Relaxed point defects in Sn2W3O8 (R3m)

Each is one defect in a periodic cell, named by the atoms that it adds and removes. Nearby atoms may have rearranged, and its site needn't be the most stable one. Unless it was free, the lattice is the bulk crystal's, which may come from another functional.

W in place of one O atom (O31Sn8W13, charge +1, atomic moments summing to 0.8 μB), loosely relaxed in r2SCAN+rVV10:
52
Lattice="-5.704 -3.2932 6.8855 0 6.5864 6.8855 -5.704 3.2932 -6.8855" pbc="T T T"
Sn -5.744 3.288 -4.46
O -5.631 1.605 -1.302
O -8.57 1.648 -1.187
O -4.299 4.103 -1.195
O -7.12 4.173 -1.234
O -2.836 1.631 -0.991
O -5.664 6.565 -0.939
W -6.963 2.478 -0.143
W -4.428 2.522 0.014
W -5.715 4.74 0.053
O -4.228 0.816 1.077
O -1.403 0.827 1.062
O -9.9 0.862 1.12
O -8.544 3.208 1.114
O -2.847 3.265 1.066
O -7.112 5.751 1.111
O -4.269 5.758 1.095
O -5.683 8.223 1.12
O -5.746 3.223 1.457
W -8.021 1.344 1.87
Sn -5.61 -0.049 2.405
Sn -2.822 4.918 2.385
Sn -8.571 4.98 2.424
Sn -2.825 1.692 4.302
Sn -5.594 6.523 4.263
Sn -8.605 1.679 4.484
O -5.725 -1.649 5.625
O -4.282 0.843 5.624
O -7.051 5.723 5.591
O -7.126 0.822 5.66
O -8.548 3.321 5.697
O -2.819 3.306 5.67
O -10.031 5.732 5.669
O -4.229 5.735 5.661
O -1.416 5.734 5.669
O -5.68 3.283 5.89
W -8.475 6.438 6.748
W -4.461 -0.715 6.788
W -6.981 -0.742 6.891
W -5.698 1.479 6.893
W -9.814 4.223 6.943
W -7.242 4.223 6.905
W -4.095 4.195 6.905
W -1.552 4.195 6.923
W -2.825 6.392 6.904
O -4.266 2.451 7.946
O -7.099 2.476 7.959
O -5.668 4.899 7.974
O -5.665 -0.02 8.314
O -8.509 5.014 8.347
O -2.828 4.93 8.368
Sn -5.718 3.25 11.188

W in place of one O atom (O31Sn8W13, charge +5, atomic moments summing to 0.9 μB), loosely relaxed in r2SCAN+rVV10:
52
Lattice="-5.704 -3.2932 6.8855 0 6.5864 6.8855 -5.704 3.2932 -6.8855" pbc="T T T"
Sn -5.675 3.091 -4.383
O -5.704 1.712 -1.074
O -7.098 4.099 -1.107
O -4.295 4.093 -1.076
O -8.577 1.666 -0.89
O -2.842 1.679 -0.874
O -5.694 6.595 -0.92
W -5.703 4.785 0.145
W -1.316 2.375 0.181
W -6.983 2.594 0.17
W -4.435 2.576 0.182
O -7.161 0.815 1.136
O -7.149 5.802 1.136
O -4.243 5.808 1.14
O -5.684 8.166 1.058
O -9.953 0.831 1.18
O -4.25 0.799 1.152
O -1.441 0.803 1.24
O -2.814 3.244 1.214
O -8.61 3.269 1.175
O -5.718 3.329 1.651
Sn -5.702 -0.138 2.41
Sn -8.641 4.992 2.423
Sn -2.789 4.96 2.454
Sn -8.55 1.44 4.408
Sn -2.822 1.514 4.409
Sn -5.687 6.793 4.389
W -5.802 3.454 4.83
O -8.701 3.276 5.582
O -2.706 3.299 5.607
O -7.219 5.91 5.703
O -4.195 5.899 5.651
O -5.721 -1.688 5.774
O -4.315 0.647 5.805
O -10.013 5.814 5.785
O -1.392 5.807 5.775
O -7.107 0.64 5.864
W -5.699 1.817 6.592
W -7.219 4.087 6.791
W -4.164 4.161 6.771
W -9.808 4.155 6.886
W -1.587 4.179 6.91
W -8.53 6.448 6.925
W -2.877 6.41 6.941
W -4.416 -0.877 7.031
O -4.326 2.513 7.816
O -5.712 4.905 7.808
O -7.065 2.507 7.859
O -5.701 0.159 8.118
O -2.909 4.951 8.317
O -8.502 5.051 8.287
Sn -5.715 3.283 11.241

W in place of one O atom (O31Sn8W13, charge -1, atomic moments summing to 0.8 μB), loosely relaxed in r2SCAN+rVV10:
52
Lattice="-5.704 -3.2932 6.8855 0 6.5864 6.8855 -5.704 3.2932 -6.8855" pbc="T T T"
Sn -5.706 3.29 -4.491
O -5.707 1.672 -1.001
O -7.132 4.106 -1.018
O -4.267 4.116 -1.025
O -5.702 6.595 -0.965
O -8.573 1.646 -0.943
O -2.837 1.649 -0.946
W -7.011 2.552 0.238
W -4.404 2.565 0.222
W -5.697 4.777 0.177
O -7.206 0.735 1.137
O -4.204 0.748 1.133
O -9.995 0.822 1.075
O -1.413 0.825 1.076
O -8.669 3.29 1.147
O -2.745 3.295 1.14
O -7.155 5.865 1.124
O -4.241 5.864 1.123
O -5.701 8.25 1.062
W -5.738 3.233 2.351
Sn -8.556 4.967 2.438
Sn -2.84 4.966 2.431
Sn -5.699 0.011 2.457
Sn -8.63 1.607 4.384
Sn -2.765 1.603 4.404
Sn -5.702 6.73 4.414
O -5.704 -1.637 5.648
O -7.121 0.81 5.644
O -8.564 3.316 5.632
O -2.839 3.315 5.64
O -9.986 5.773 5.621
O -7.152 5.782 5.632
O -4.253 5.781 5.632
O -1.424 5.772 5.63
O -4.281 0.809 5.652
O -5.702 3.3 5.832
W -6.965 -0.729 6.905
W -4.447 -0.732 6.908
W -5.703 1.481 6.892
W -9.83 4.223 6.888
W -7.283 4.22 6.874
W -4.125 4.22 6.879
W -1.577 4.224 6.894
W -8.574 6.402 6.897
W -2.839 6.406 6.902
O -7.119 2.488 7.923
O -4.286 2.488 7.927
O -5.703 4.942 7.914
O -8.556 4.939 8.344
O -5.707 0.017 8.358
O -2.854 4.941 8.351
Sn -5.714 3.324 11.181

W in place of one O atom (O31Sn8W13, charge -3, atomic moments summing to 2.2 μB), loosely relaxed in r2SCAN+rVV10:
52
Lattice="-5.704 -3.2932 6.8855 0 6.5864 6.8855 -5.704 3.2932 -6.8855" pbc="T T T"
Sn -5.702 3.326 -4.485
O -8.571 1.633 -0.969
O -2.836 1.633 -0.968
O -5.703 1.652 -0.977
O -7.134 4.13 -1.021
O -4.267 4.135 -1.007
O -5.704 6.613 -0.957
W -6.999 2.577 0.226
W -4.41 2.578 0.229
W -5.705 4.782 0.195
O -4.188 0.746 1.147
O -10 0.83 1.05
O -1.405 0.829 1.053
O -8.695 3.286 1.112
O -2.711 3.284 1.109
O -7.151 5.883 1.148
O -5.704 8.266 1.081
O -7.221 0.744 1.151
O -4.258 5.888 1.151
Sn -5.704 0.091 2.475
W -5.714 3.286 2.477
Sn -8.388 4.83 2.529
Sn -3.022 4.829 2.52
Sn -8.589 1.648 4.329
Sn -2.81 1.643 4.337
Sn -5.704 6.705 4.396
O -5.702 -1.647 5.6
O -7.117 0.815 5.61
O -4.288 0.818 5.615
O -8.579 3.323 5.64
O -2.829 3.321 5.64
O -9.989 5.77 5.632
O -7.15 5.773 5.639
O -4.256 5.773 5.637
O -1.418 5.768 5.636
O -5.705 3.307 5.828
W -6.962 -0.729 6.867
W -4.444 -0.728 6.868
W -5.705 1.492 6.886
W -9.828 4.227 6.907
W -7.284 4.205 6.897
W -4.127 4.204 6.897
W -1.581 4.225 6.909
W -8.564 6.405 6.898
W -2.844 6.406 6.898
O -7.127 2.476 7.905
O -4.285 2.478 7.906
O -5.705 4.952 7.916
O -5.704 0.001 8.326
O -8.557 4.947 8.36
O -2.854 4.946 8.36
Sn -5.708 3.282 11.134

W in place of one O atom (O31Sn8W13, charge -5, atomic moments summing to 0.7 μB), loosely relaxed in r2SCAN+rVV10:
52
Lattice="-5.704 -3.2932 6.8855 0 6.5864 6.8855 -5.704 3.2932 -6.8855" pbc="T T T"
Sn -5.702 3.322 -4.5
O -5.703 6.534 -0.969
O -8.531 1.653 -0.901
O -2.875 1.653 -0.901
O -7.102 4.035 -0.848
O -4.292 4.035 -0.84
O -5.701 1.647 -0.708
W -5.701 4.731 0.248
W -7.038 2.591 0.463
W -4.367 2.589 0.465
O -10.027 0.826 1.012
O -1.38 0.824 1.017
O -5.703 8.281 1
O -7.288 0.676 1.232
O -4.121 0.677 1.225
O -8.758 3.284 1.21
O -2.649 3.277 1.218
O -7.114 5.934 1.166
O -4.291 5.937 1.165
Sn -5.704 -0.012 2.493
Sn -8.086 4.795 2.666
Sn -3.341 4.79 2.672
W -5.713 3.077 2.768
Sn -8.192 1.773 3.933
Sn -3.235 1.777 3.92
Sn -5.703 6.925 4.536
O -8.57 3.34 5.546
O -2.837 3.341 5.544
O -5.704 -1.638 5.575
O -7.119 0.813 5.593
O -4.292 0.815 5.593
O -9.995 5.775 5.581
O -7.16 5.826 5.603
O -4.245 5.826 5.602
O -1.41 5.773 5.584
O -5.704 3.308 5.687
W -5.705 1.512 6.835
W -9.821 4.195 6.845
W -7.29 4.19 6.817
W -4.116 4.189 6.818
W -1.589 4.193 6.847
W -6.961 -0.698 6.858
W -4.446 -0.697 6.856
W -8.581 6.395 6.879
W -2.826 6.392 6.879
O -7.084 2.532 7.827
O -4.316 2.529 7.825
O -5.703 4.97 7.807
O -5.703 0.03 8.299
O -8.565 4.91 8.299
O -2.843 4.908 8.302
Sn -5.704 3.291 11.1

W in place of one Sn atom (O32Sn7W13, charge +2), loosely relaxed in r2SCAN+rVV10:
52
Lattice="-5.704 -3.2932 6.8855 0 6.5864 6.8855 -5.704 3.2932 -6.8855" pbc="T T T"
W -5.702 3.303 -5.163
O -5.703 1.659 -1.175
O -7.12 4.109 -1.175
O -4.284 4.11 -1.17
O -8.56 1.64 -0.929
O -2.848 1.64 -0.929
O -5.704 6.587 -0.931
W -6.968 2.563 0.064
W -4.44 2.563 0.065
W -5.705 4.754 0.064
O -7.146 0.811 1.112
O -4.26 0.812 1.113
O -8.572 3.285 1.112
O -2.834 3.285 1.112
O -7.128 5.786 1.113
O -4.277 5.786 1.114
O -9.878 0.883 1.294
O -1.527 0.883 1.298
O -5.702 8.131 1.291
O -5.705 3.295 1.524
Sn -5.705 -0.05 2.42
Sn -8.595 4.963 2.425
Sn -2.814 4.963 2.425
Sn -8.626 1.603 4.3
Sn -2.785 1.604 4.3
Sn -5.705 6.671 4.299
O -7.127 0.801 5.633
O -4.278 0.801 5.636
O -8.573 3.304 5.629
O -2.834 3.304 5.63
O -7.148 5.771 5.629
O -4.258 5.77 5.627
O -5.704 -1.68 5.778
O -5.705 3.292 5.848
O -10.013 5.78 5.776
O -1.392 5.781 5.784
W -6.99 -0.658 6.906
W -4.418 -0.658 6.905
W -5.705 1.499 6.879
W -9.767 4.157 6.904
W -7.267 4.189 6.877
W -4.144 4.19 6.878
W -1.641 4.155 6.904
W -8.481 6.378 6.901
W -2.929 6.379 6.903
O -7.118 2.477 7.918
O -4.29 2.478 7.921
O -5.704 4.922 7.911
O -5.704 0.087 8.355
O -8.484 4.899 8.356
O -2.925 4.899 8.356
Sn -5.706 3.295 11.261

W in place of one Sn atom (O32Sn7W13, charge +1, atomic moments summing to 0.9 μB), loosely relaxed in r2SCAN+rVV10:
52
Lattice="-5.704 -3.2932 6.8855 0 6.5864 6.8855 -5.704 3.2932 -6.8855" pbc="T T T"
W -5.703 3.513 -5.234
O -5.702 1.675 -1.203
O -7.12 4.12 -1.203
O -4.284 4.12 -1.198
O -8.547 1.623 -0.937
O -2.861 1.623 -0.937
O -5.705 6.615 -0.933
W -6.97 2.577 0.048
W -4.437 2.576 0.049
W -5.704 4.768 0.039
O -7.099 0.816 1.085
O -4.307 0.815 1.082
O -8.551 3.296 1.088
O -2.855 3.294 1.09
O -7.113 5.798 1.11
O -4.291 5.798 1.11
O -5.703 8.269 1.182
O -9.722 0.904 1.37
O -1.684 0.902 1.374
O -5.704 3.317 1.504
Sn -5.704 -0.049 2.418
Sn -8.565 4.938 2.416
Sn -2.843 4.938 2.415
Sn -8.557 1.599 4.328
Sn -2.854 1.601 4.328
Sn -5.705 6.673 4.298
O -5.704 -1.589 5.595
O -8.577 3.299 5.649
O -7.123 5.745 5.634
O -4.283 5.743 5.631
O -7.115 0.766 5.682
O -4.292 0.764 5.683
O -2.83 3.297 5.651
O -9.986 5.799 5.764
O -1.418 5.8 5.772
O -5.704 3.233 5.879
W -6.972 -0.754 6.929
W -4.436 -0.753 6.929
W -5.705 1.437 6.927
W -9.781 4.186 6.92
W -7.265 4.165 6.891
W -4.145 4.167 6.891
W -1.628 4.184 6.922
W -8.456 6.371 6.908
W -2.953 6.371 6.909
O -7.119 2.454 7.95
O -5.704 4.898 7.934
O -4.288 2.454 7.952
O -5.704 0.001 8.405
O -8.471 4.901 8.364
O -2.939 4.902 8.366
Sn -5.706 3.294 11.25

Sn in place of one O atom (O31Sn9W12, charge +2), relaxed in r2SCAN+rVV10:
52
Lattice="-5.704 -3.2932 6.8855 0 6.5864 6.8855 -5.704 3.2932 -6.8855" pbc="T T T"
Sn -5.697 3.263 -4.53
O -5.703 1.685 -1.216
O -7.107 4.107 -1.211
O -4.299 4.107 -1.205
O -8.56 1.649 -0.974
O -2.848 1.647 -0.968
O -5.706 6.6 -0.966
W -6.978 2.56 0.035
W -4.431 2.56 0.038
W -5.705 4.776 0.035
O -5.705 8.195 1.034
O -9.949 0.835 1.075
O -7.14 0.833 1.09
O -4.268 0.835 1.095
O -1.455 0.83 1.08
O -8.558 3.282 1.093
O -2.85 3.281 1.097
O -7.123 5.773 1.087
O -4.285 5.774 1.086
O -5.705 3.312 1.481
Sn -5.707 0.041 2.426
Sn -8.515 4.92 2.428
Sn -2.896 4.921 2.426
Sn -8.61 1.601 4.341
Sn -2.798 1.605 4.342
Sn -5.7 6.658 4.349
Sn -5.706 3.27 4.48
O -5.704 -1.642 5.709
O -7.152 0.777 5.68
O -4.256 0.782 5.682
O -8.567 3.286 5.668
O -2.842 3.284 5.673
O -9.958 5.756 5.673
O -7.141 5.798 5.68
O -4.264 5.802 5.684
O -1.451 5.756 5.683
W -6.987 -0.716 6.918
W -4.421 -0.716 6.915
W -5.704 1.545 6.942
W -9.803 4.194 6.897
W -7.221 4.167 6.944
W -4.192 4.163 6.947
W -1.608 4.193 6.903
W -8.536 6.411 6.903
W -2.874 6.41 6.911
O -7.121 2.474 7.999
O -4.291 2.475 8.01
O -5.706 4.933 8.01
O -8.534 4.944 8.35
O -5.704 0.026 8.357
O -2.878 4.943 8.354
Sn -5.709 3.302 11.242

Sn in place of one O atom (O31Sn9W12, charge +4), loosely relaxed in r2SCAN+rVV10:
52
Lattice="-5.704 -3.2932 6.8855 0 6.5864 6.8855 -5.704 3.2932 -6.8855" pbc="T T T"
Sn -5.653 3.33 -4.461
O -7.17 4.183 -1.32
O -5.777 1.678 -1.228
O -4.344 4.159 -1.228
O -8.655 1.694 -1.127
O -2.93 1.672 -0.985
O -5.838 6.665 -1.004
W -7.063 2.671 -0.086
W -4.5 2.594 -0.011
W -5.774 4.848 -0.017
O -2.934 3.306 1.049
O -9.938 0.863 1.05
O -4.348 0.895 1.091
O -1.493 0.872 1.149
O -8.582 3.245 1.053
O -7.187 5.8 1.059
O -4.355 5.805 1.052
O -5.753 8.276 1.059
O -5.797 3.405 1.405
Sn -6.219 0.304 1.879
Sn -8.586 4.899 2.41
Sn -2.914 4.952 2.38
Sn -3.798 -1.125 3.589
Sn -8.579 1.666 4.338
Sn -2.959 1.845 4.334
Sn -5.674 6.577 4.324
O -10.067 5.753 5.569
O -5.778 -1.62 5.67
O -7.166 0.846 5.685
O -4.355 0.86 5.674
O -8.609 3.326 5.661
O -2.926 3.398 5.708
O -7.181 5.802 5.653
O -1.532 5.802 5.706
O -4.326 5.801 5.764
O -5.729 3.343 5.927
W -8.688 6.413 6.782
W -7.046 -0.727 6.924
W -4.513 -0.694 6.907
W -5.775 1.509 6.923
W -9.925 4.227 6.874
W -7.341 4.234 6.884
W -4.208 4.228 6.962
W -1.638 4.255 6.956
W -2.887 6.496 6.955
O -7.192 2.526 7.956
O -4.349 2.515 7.98
O -5.799 4.982 7.97
O -8.669 4.973 8.293
O -5.79 0.048 8.368
O -2.958 5.021 8.457
Sn -5.913 3.27 11.194

Sn in place of one O atom (O31Sn9W12, charge -2), loosely relaxed in r2SCAN+rVV10:
52
Lattice="-5.704 -3.2932 6.8855 0 6.5864 6.8855 -5.704 3.2932 -6.8855" pbc="T T T"
Sn -5.712 3.285 -4.514
O -8.57 1.628 -0.987
O -2.855 1.63 -0.986
O -5.71 1.669 -1.043
O -7.117 4.097 -1.035
O -4.303 4.096 -1.027
O -5.711 6.573 -0.974
W -7.013 2.534 0.192
W -4.412 2.529 0.196
W -5.716 4.784 0.201
O -10.004 0.807 1.042
O -1.418 0.808 1.044
O -5.71 8.244 1.047
O -7.218 0.732 1.12
O -4.203 0.732 1.123
O -8.678 3.261 1.121
O -2.747 3.257 1.123
O -7.171 5.868 1.128
O -4.253 5.868 1.127
Sn -5.714 0.072 2.464
Sn -8.512 4.899 2.464
Sn -2.917 4.899 2.462
Sn -5.71 3.307 2.62
Sn -8.638 1.598 4.381
Sn -2.802 1.608 4.372
Sn -5.711 6.647 4.37
O -5.713 -1.646 5.61
O -7.13 0.804 5.635
O -4.291 0.805 5.64
O -8.565 3.296 5.642
O -2.855 3.296 5.644
O -9.988 5.747 5.61
O -1.431 5.749 5.614
O -7.145 5.75 5.641
O -4.275 5.751 5.637
O -5.71 3.284 5.896
W -6.98 -0.745 6.881
W -4.444 -0.746 6.881
W -5.712 1.471 6.895
W -9.835 4.207 6.882
W -7.28 4.195 6.9
W -4.141 4.197 6.902
W -1.587 4.207 6.883
W -8.572 6.394 6.878
W -2.851 6.393 6.878
O -7.134 2.464 7.926
O -4.288 2.465 7.927
O -5.71 4.931 7.935
O -5.712 -0.019 8.336
O -8.577 4.94 8.339
O -2.845 4.942 8.341
Sn -5.708 3.292 11.161

Sn in place of one O atom (O31Sn9W12, charge -4, atomic moments summing to 1.8 μB), loosely relaxed in r2SCAN+rVV10:
52
Lattice="-5.704 -3.2932 6.8855 0 6.5864 6.8855 -5.704 3.2932 -6.8855" pbc="T T T"
Sn -5.704 3.302 -4.419
O -5.704 1.636 -1.17
O -7.129 4.129 -1.181
O -4.282 4.127 -1.186
O -8.56 1.635 -0.944
O -2.846 1.634 -0.945
O -5.703 6.607 -0.919
W -6.962 2.573 0.029
W -4.446 2.575 0.026
W -5.703 4.745 0.034
O -9.968 0.821 1.136
O -7.143 0.843 1.142
O -4.264 0.843 1.138
O -1.438 0.822 1.135
O -8.547 3.276 1.125
O -2.86 3.274 1.124
O -7.115 5.764 1.146
O -4.293 5.766 1.149
O -5.703 8.228 1.126
O -5.701 3.298 1.481
Sn -5.699 0.034 2.449
Sn -8.556 4.926 2.426
Sn -2.852 4.923 2.425
Sn -5.703 3.291 4.127
Sn -8.363 1.762 4.218
Sn -3.046 1.753 4.222
Sn -5.711 6.332 4.209
O -5.706 -1.631 5.603
O -7.134 0.767 5.631
O -4.279 0.767 5.629
O -8.609 3.324 5.667
O -2.801 3.323 5.665
O -9.969 5.765 5.684
O -7.173 5.798 5.678
O -4.238 5.8 5.676
O -1.442 5.762 5.682
W -6.964 -0.733 6.93
W -4.444 -0.733 6.933
W -5.705 1.473 6.884
W -7.265 4.204 6.909
W -4.143 4.205 6.908
W -9.816 4.213 6.964
W -1.594 4.213 6.967
W -8.555 6.41 6.962
W -2.854 6.406 6.962
O -7.116 2.469 7.94
O -4.295 2.469 7.946
O -5.705 4.925 7.962
O -5.705 0.029 8.393
O -8.523 4.924 8.416
O -2.888 4.922 8.419
Sn -5.706 3.279 11.269

Sn in place of one O atom (O31Sn9W12, charge +1, atomic moments summing to 0.6 μB), loosely relaxed in r2SCAN+rVV10:
52
Lattice="-5.704 -3.2932 6.8855 0 6.5864 6.8855 -5.704 3.2932 -6.8855" pbc="T T T"
Sn -5.704 3.307 -4.493
O -5.705 1.69 -1.221
O -7.117 4.124 -1.19
O -4.295 4.123 -1.193
O -8.558 1.645 -0.978
O -2.849 1.643 -0.975
O -5.706 6.604 -0.935
W -6.983 2.569 0.03
W -4.426 2.569 0.03
W -5.705 4.77 0.045
O -9.957 0.836 1.085
O -7.137 0.829 1.086
O -4.272 0.83 1.085
O -1.451 0.835 1.083
O -8.558 3.277 1.105
O -2.85 3.278 1.101
O -7.119 5.775 1.123
O -4.288 5.775 1.12
O -5.705 8.216 1.089
O -5.703 3.296 1.479
Sn -5.706 0.008 2.397
Sn -8.537 4.917 2.435
Sn -2.869 4.919 2.429
Sn -8.594 1.647 4.314
Sn -2.814 1.65 4.311
Sn -5.702 3.181 4.338
Sn -5.704 6.636 4.362
O -5.703 -1.636 5.698
O -7.146 0.79 5.672
O -4.258 0.794 5.678
O -8.606 3.293 5.69
O -2.804 3.291 5.694
O -9.973 5.755 5.696
O -7.158 5.793 5.671
O -4.25 5.793 5.669
O -1.436 5.754 5.702
W -6.991 -0.718 6.909
W -4.417 -0.718 6.911
W -5.699 1.519 6.936
W -9.819 4.2 6.934
W -7.247 4.163 6.914
W -4.165 4.159 6.917
W -1.593 4.199 6.939
W -8.544 6.415 6.913
W -2.868 6.412 6.916
O -7.115 2.476 7.976
O -4.293 2.476 7.988
O -5.705 4.922 7.957
O -5.707 0.012 8.356
O -8.511 4.942 8.361
O -2.901 4.944 8.366
Sn -5.708 3.292 11.254

Sn in place of one O atom (O31Sn9W12, charge +3, atomic moments summing to 0.7 μB), loosely relaxed in r2SCAN+rVV10:
52
Lattice="-5.704 -3.2932 6.8855 0 6.5864 6.8855 -5.704 3.2932 -6.8855" pbc="T T T"
Sn -5.697 3.354 -4.485
O -7.171 4.182 -1.301
O -5.773 1.671 -1.226
O -4.344 4.159 -1.241
O -8.647 1.69 -1.123
O -2.922 1.665 -0.983
O -5.812 6.654 -0.992
W -7.055 2.658 -0.076
W -4.494 2.606 -0.014
W -5.766 4.826 -0.006
O -9.952 0.867 1.054
O -4.35 0.891 1.094
O -1.497 0.872 1.103
O -8.58 3.253 1.059
O -2.931 3.314 1.056
O -7.186 5.793 1.067
O -4.351 5.805 1.066
O -5.754 8.272 1.074
O -5.799 3.365 1.418
Sn -6.21 0.303 1.918
Sn -8.602 4.913 2.401
Sn -2.902 4.958 2.375
Sn -3.813 -1.13 3.574
Sn -8.595 1.685 4.33
Sn -2.942 1.833 4.34
Sn -5.695 6.586 4.309
O -10.067 5.761 5.596
O -5.77 -1.603 5.66
O -7.174 0.852 5.663
O -4.348 0.865 5.665
O -8.618 3.338 5.659
O -2.922 3.389 5.703
O -7.18 5.809 5.657
O -4.329 5.794 5.715
O -1.536 5.785 5.703
O -5.754 3.345 5.915
W -8.676 6.418 6.808
W -7.048 -0.701 6.908
W -4.501 -0.689 6.907
W -5.773 1.514 6.912
W -9.915 4.228 6.891
W -7.349 4.249 6.888
W -4.21 4.239 6.947
W -2.92 6.473 6.943
W -1.634 4.243 6.958
O -7.188 2.531 7.952
O -4.35 2.512 7.983
O -5.795 4.978 7.983
O -8.668 4.987 8.317
O -5.774 0.039 8.36
O -2.933 4.998 8.453
Sn -5.906 3.268 11.22

Sn in place of one O atom (O31Sn9W12, charge -1, atomic moments summing to 0.8 μB), loosely relaxed in r2SCAN+rVV10:
52
Lattice="-5.704 -3.2932 6.8855 0 6.5864 6.8855 -5.704 3.2932 -6.8855" pbc="T T T"
Sn -5.716 3.278 -4.516
O -7.109 4.091 -1.074
O -8.567 1.631 -0.991
O -2.863 1.646 -0.966
O -5.705 1.678 -1.05
O -4.304 4.096 -0.982
O -5.707 6.564 -0.974
W -7.02 2.542 0.157
W -4.422 2.513 0.228
W -5.748 4.79 0.201
O -10.001 0.811 1.046
O -1.421 0.804 1.041
O -5.717 8.239 1.038
O -4.209 0.719 1.113
O -7.215 0.762 1.134
O -8.653 3.254 1.127
O -2.748 3.257 1.134
O -7.181 5.862 1.113
O -4.269 5.86 1.145
Sn -5.703 0.003 2.439
Sn -8.552 4.925 2.45
Sn -2.842 4.936 2.42
Sn -5.681 3.293 2.633
Sn -8.678 1.577 4.418
Sn -2.809 1.601 4.354
Sn -5.726 6.664 4.37
O -5.71 -1.644 5.619
O -7.134 0.805 5.647
O -4.288 0.806 5.644
O -2.857 3.289 5.633
O -9.983 5.747 5.618
O -7.146 5.759 5.649
O -4.28 5.756 5.628
O -1.433 5.75 5.592
O -8.568 3.292 5.653
O -5.715 3.285 5.9
W -6.971 -0.743 6.892
W -4.446 -0.745 6.888
W -5.706 1.467 6.893
W -9.835 4.205 6.891
W -7.287 4.203 6.896
W -4.136 4.198 6.883
W -1.589 4.212 6.865
W -8.573 6.395 6.889
W -2.846 6.389 6.865
O -7.125 2.47 7.938
O -4.291 2.471 7.929
O -5.709 4.925 7.933
O -5.703 -0.012 8.347
O -8.574 4.942 8.348
O -2.842 4.94 8.323
Sn -5.695 3.303 11.174

Sn in place of one O atom (O31Sn9W12, charge -3, atomic moments summing to 0.9 μB), loosely relaxed in r2SCAN+rVV10:
52
Lattice="-5.704 -3.2932 6.8855 0 6.5864 6.8855 -5.704 3.2932 -6.8855" pbc="T T T"
Sn -5.705 3.297 -4.409
O -5.704 1.635 -1.174
O -7.134 4.13 -1.174
O -4.277 4.128 -1.178
O -8.571 1.638 -0.954
O -2.835 1.637 -0.952
O -5.703 6.612 -0.916
W -6.966 2.566 0.02
W -4.443 2.566 0.019
W -5.703 4.754 0.038
O -9.978 0.839 1.121
O -7.152 0.84 1.137
O -4.257 0.841 1.137
O -1.428 0.84 1.124
O -8.569 3.273 1.12
O -2.839 3.27 1.12
O -7.122 5.764 1.146
O -4.286 5.767 1.149
O -5.702 8.231 1.119
O -5.702 3.289 1.472
Sn -5.702 0.026 2.448
Sn -8.555 4.936 2.44
Sn -2.853 4.931 2.441
Sn -5.705 3.277 4.123
Sn -8.387 1.766 4.205
Sn -3.022 1.76 4.209
Sn -5.707 6.337 4.19
O -5.702 -1.651 5.697
O -7.139 0.763 5.673
O -4.268 0.764 5.68
O -8.606 3.318 5.666
O -2.803 3.318 5.663
O -9.975 5.767 5.686
O -7.172 5.796 5.671
O -4.239 5.799 5.671
O -1.438 5.766 5.685
W -6.977 -0.734 6.94
W -4.429 -0.735 6.942
W -5.705 1.486 6.884
W -7.263 4.206 6.898
W -4.144 4.206 6.898
W -8.549 6.406 6.947
W -9.812 4.213 6.961
W -1.598 4.211 6.964
W -2.86 6.403 6.951
O -7.11 2.465 7.93
O -4.302 2.464 7.937
O -5.706 4.924 7.956
O -5.704 0.036 8.389
O -8.515 4.929 8.405
O -2.896 4.925 8.409
Sn -5.707 3.273 11.258

Sn in place of one O atom (O31Sn9W12, charge -5, atomic moments summing to 1 μB), loosely relaxed in r2SCAN+rVV10:
52
Lattice="-5.704 -3.2932 6.8855 0 6.5864 6.8855 -5.704 3.2932 -6.8855" pbc="T T T"
Sn -5.704 3.295 -4.439
O -5.702 1.641 -1.208
O -7.125 4.131 -1.215
O -4.287 4.128 -1.221
O -8.564 1.625 -0.968
O -2.842 1.622 -0.963
O -5.705 6.612 -0.931
W -6.968 2.571 -0.004
W -4.44 2.572 -0.005
W -5.704 4.742 0.009
O -9.967 0.821 1.105
O -7.138 0.847 1.116
O -4.272 0.847 1.118
O -1.438 0.823 1.109
O -8.535 3.28 1.083
O -2.872 3.281 1.083
O -7.123 5.75 1.129
O -4.285 5.752 1.13
O -5.703 8.217 1.112
O -5.702 3.295 1.454
Sn -5.704 0.074 2.531
Sn -8.517 4.876 2.529
Sn -2.874 4.884 2.53
Sn -8.359 1.779 4.13
Sn -3.053 1.789 4.124
Sn -5.705 3.299 4.064
Sn -5.691 6.334 4.12
O -5.708 -1.611 5.581
O -4.281 0.821 5.65
O -7.137 0.823 5.656
O -8.565 3.321 5.694
O -2.849 3.326 5.695
O -1.445 5.748 5.703
O -9.973 5.751 5.704
O -7.126 5.77 5.73
O -4.287 5.771 5.741
W -6.968 -0.711 6.916
W -4.441 -0.712 6.913
W -5.703 1.489 6.928
W -9.8 4.191 6.966
W -7.263 4.188 6.962
W -4.145 4.182 6.97
W -1.611 4.192 6.97
W -8.54 6.404 6.952
W -2.869 6.401 6.96
O -7.116 2.473 8.01
O -4.298 2.471 8.023
O -5.705 4.915 8.024
O -5.704 0.018 8.393
O -8.533 4.933 8.426
O -2.876 4.931 8.436
Sn -5.71 3.298 11.257
